Relaxed surfaces of AsVO5 (P4/n)

Miller indices refer to the conventional cell with roughly a = 6.3 Å, c = 4.2 Å. A slab's termination, or an adsorbate's site, needn't be the most stable one. Unless it was free, the lattice is the bulk crystal's, which may come from another functional.

A (001) slab (6 As, 30 O and 6 V atoms), relaxed in r2SCAN+rVV10:
42
Lattice="6.1317 0 0 0 6.1317 0 0 0 28.908" pbc="T T F"
O 4.599 4.599 7.266
V 4.599 4.599 8.816
O 5.084 0.26 9.175
O 4.114 2.806 9.175
O 0.26 4.114 9.175
O 2.806 5.084 9.175
As 4.599 1.533 10.151
As 1.533 4.599 10.151
O 3.297 1.074 11.121
O 5.9 1.992 11.121
O 1.992 3.297 11.121
O 1.074 5.9 11.121
V 1.533 1.533 11.54
O 4.599 4.599 11.543
O 1.533 1.533 13.12
V 4.599 4.599 13.121
O 5.057 0.249 13.474
O 4.14 2.817 13.474
O 0.249 4.14 13.474
O 2.817 5.057 13.474
As 4.599 1.533 14.454
As 1.533 4.599 14.454
O 3.315 1.074 15.434
O 5.883 1.992 15.434
O 1.992 3.315 15.434
O 1.074 5.883 15.434
V 1.533 1.533 15.787
O 4.599 4.599 15.788
O 1.533 1.533 17.365
V 4.599 4.599 17.368
O 5.058 0.232 17.787
O 4.14 2.834 17.787
O 0.232 4.14 17.787
O 2.834 5.058 17.787
As 4.599 1.533 18.757
As 1.533 4.599 18.757
O 3.326 1.048 19.733
O 5.872 2.018 19.733
O 2.018 3.326 19.733
O 1.048 5.872 19.733
V 1.533 1.533 20.092
O 1.533 1.533 21.641

A (001) slab (10 As, 50 O and 10 V atoms), relaxed in r2SCAN+rVV10 with the first 26 atoms held:
70
Lattice="6.1317 0 0 0 6.1317 0 0 0 37.4361" pbc="T T F"
O 3.312 1.071 15.429
O 5.886 1.995 15.429
O 1.995 3.312 15.429
O 1.071 5.886 15.429
V 1.533 1.533 15.784
O 4.599 4.599 15.808
O 1.533 1.533 17.364
V 4.599 4.599 17.388
O 5.061 0.246 17.743
O 4.137 2.82 17.743
O 0.246 4.137 17.743
O 2.82 5.061 17.743
As 4.599 1.533 18.718
As 1.533 4.599 18.718
O 3.312 1.071 19.693
O 5.886 1.995 19.693
O 1.995 3.312 19.693
O 1.071 5.886 19.693
V 1.533 1.533 20.048
O 4.599 4.599 20.072
O 1.533 1.533 21.628
V 4.599 4.599 21.653
O 5.061 0.246 22.007
O 4.137 2.82 22.007
O 0.246 4.137 22.007
O 2.82 5.061 22.007
O 4.599 4.599 7.266
V 4.599 4.599 8.816
O 5.084 0.26 9.175
O 4.114 2.806 9.175
O 0.26 4.114 9.175
O 2.806 5.084 9.175
As 4.599 1.533 10.151
As 1.533 4.599 10.151
O 3.297 1.074 11.121
O 5.9 1.992 11.121
O 1.992 3.297 11.121
O 1.074 5.9 11.121
V 1.533 1.533 11.54
O 4.599 4.599 11.543
O 1.533 1.533 13.12
V 4.599 4.599 13.121
O 5.057 0.249 13.474
O 4.14 2.817 13.474
O 0.249 4.14 13.474
O 2.817 5.057 13.474
As 4.599 1.533 14.454
As 1.533 4.599 14.454
As 4.599 1.533 22.982
As 1.533 4.599 22.982
O 3.315 1.074 23.963
O 5.883 1.992 23.963
O 1.992 3.315 23.963
O 1.074 5.883 23.963
V 1.533 1.533 24.315
O 4.599 4.599 24.317
O 1.533 1.533 25.893
V 4.599 4.599 25.896
O 5.058 0.232 26.315
O 4.14 2.834 26.315
O 0.232 4.14 26.315
O 2.834 5.058 26.315
As 4.599 1.533 27.285
As 1.533 4.599 27.285
O 3.326 1.048 28.261
O 5.872 2.018 28.261
O 2.018 3.326 28.261
O 1.048 5.872 28.261
V 1.533 1.533 28.62
O 1.533 1.533 30.17
